Relaxed surfaces of YSbPd (F-43m)

Miller indices refer to the conventional cell with roughly a = 6.6 Å. A slab's termination, or an adsorbate's site, needn't be the most stable one. Unless it was free, the lattice is the bulk crystal's, which may come from another functional.

A (100) slab (6 Pd, 6 Sb and 6 Y atoms), relaxed in RPBE:
18
Lattice="6.6617 0 0 0 6.6617 0 0 0 25.2925" pbc="T T F"
Pd 1.665 4.996 8.055
Sb 3.373 0.044 9.257
Sb 6.619 3.287 9.257
Y 6.581 0.078 9.375
Y 3.411 3.252 9.375
Pd 1.665 1.665 11.011
Pd 4.996 4.996 11.018
Y 3.321 0 12.646
Sb 6.654 0 12.646
Y 0.01 3.331 12.646
Sb 3.339 3.331 12.646
Pd 4.996 1.665 14.275
Pd 1.665 4.996 14.282
Y 3.411 3.409 15.918
Y 6.581 6.583 15.918
Sb 6.619 3.374 16.036
Sb 3.373 6.618 16.036
Pd 1.665 1.665 17.238

A (100) slab with H added as an adsorbate (1 H, 6 Pd, 6 Sb and 6 Y atoms), relaxed in RPBE with the first 11 atoms held:
19
Lattice="6.6617 0 0 0 6.6617 0 0 0 25.2925" pbc="T T F"
Pd 1.665 4.996 6.805
Sb 3.373 0.044 8.007
Sb 6.619 3.287 8.007
Y 6.581 0.078 8.125
Y 3.411 3.252 8.125
Pd 1.665 1.665 9.761
Pd 4.996 4.996 9.768
Y 3.321 0 11.396
Sb 6.654 0 11.396
Y 0.01 3.331 11.396
Sb 3.339 3.331 11.396
Pd 4.986 1.676 13.042
Pd 1.669 4.985 13.051
Sb 3.292 0.034 14.699
Sb 0.006 3.305 14.7
Y 3.397 3.401 14.707
Y 6.487 6.495 14.808
Pd 1.557 1.557 16.076
H 0.246 0.556 16.83

A (100) slab with H added as an adsorbate (1 H, 6 Pd, 6 Sb and 6 Y atoms), relaxed in RPBE with the first 11 atoms held:
19
Lattice="6.6617 0 0 0 6.6617 0 0 0 25.2925" pbc="T T F"
Pd 1.665 4.996 6.805
Sb 3.373 0.044 8.007
Sb 6.619 3.287 8.007
Y 6.581 0.078 8.125
Y 3.411 3.252 8.125
Pd 1.665 1.665 9.761
Pd 4.996 4.996 9.768
Y 3.321 0 11.396
Sb 6.654 0 11.396
Y 0.01 3.331 11.396
Sb 3.339 3.331 11.396
Pd 4.998 1.665 13.029
Pd 1.666 4.995 13.035
H 4.998 4.999 13.942
Sb 3.268 0.063 14.745
Sb 0.064 3.266 14.741
Y 3.547 3.547 14.658
Y 6.446 6.444 14.66
Pd 1.682 1.68 16.079

A (100) slab with H added as an adsorbate (1 H, 6 Pd, 6 Sb and 6 Y atoms), relaxed in RPBE with the first 11 atoms held:
19
Lattice="6.6617 0 0 0 6.6617 0 0 0 25.2925" pbc="T T F"
Pd 1.665 4.996 6.805
Sb 3.373 0.044 8.007
Sb 6.619 3.287 8.007
Y 6.581 0.078 8.125
Y 3.411 3.252 8.125
Pd 1.665 1.665 9.761
Pd 4.996 4.996 9.768
Y 3.321 0 11.396
Sb 6.654 0 11.396
Y 0.01 3.331 11.396
Sb 3.339 3.331 11.396
Pd 4.998 1.648 12.913
Pd 1.684 5.016 13.103
H 5.935 2.675 13.991
Y 0.083 0.223 14.686
Y 3.767 3.573 14.676
Sb 3.49 0.056 14.759
Sb 0.366 3.885 15.45
Pd 1.954 1.873 15.998
